Relaxed point defects in DyTlNi (P-62m)

Each is one defect in a periodic cell, named by the atoms that it adds and removes. Nearby atoms may have rearranged, and its site needn't be the most stable one. Unless it was free, the lattice is the bulk crystal's, which may come from another functional.

One interstitial H atom (Dy6HNi6Tl6), relaxed in r2SCAN with the lattice free:
19
Lattice="0 0 -7.4724 -3.7542 -6.5025 0 -3.7542 6.5025 0" pbc="T T T"
Ni -3.792 2.189 -7.472
Tl -1.017 -1.685 -7.442
Tl -5.578 0.028 -7.442
Tl -1.026 1.724 -7.442
Ni -3.792 -2.146 -7.306
Dy -2.245 -3.876 -5.566
H -3.792 -2.146 -5.566
Ni -0.037 0.022 -5.566
Dy -3.066 0.059 -5.566
Dy -2.31 3.883 -5.566
Ni -3.792 -2.146 -3.825
Tl -1.017 -1.685 -3.689
Tl -5.578 0.027 -3.689
Tl -1.026 1.724 -3.689
Ni -3.792 2.189 -3.66
Dy -2.306 -3.821 -1.829
Dy -5.985 -2.595 -1.829
Dy -3.084 -0.021 -1.829
Ni -0.037 0.022 -1.829
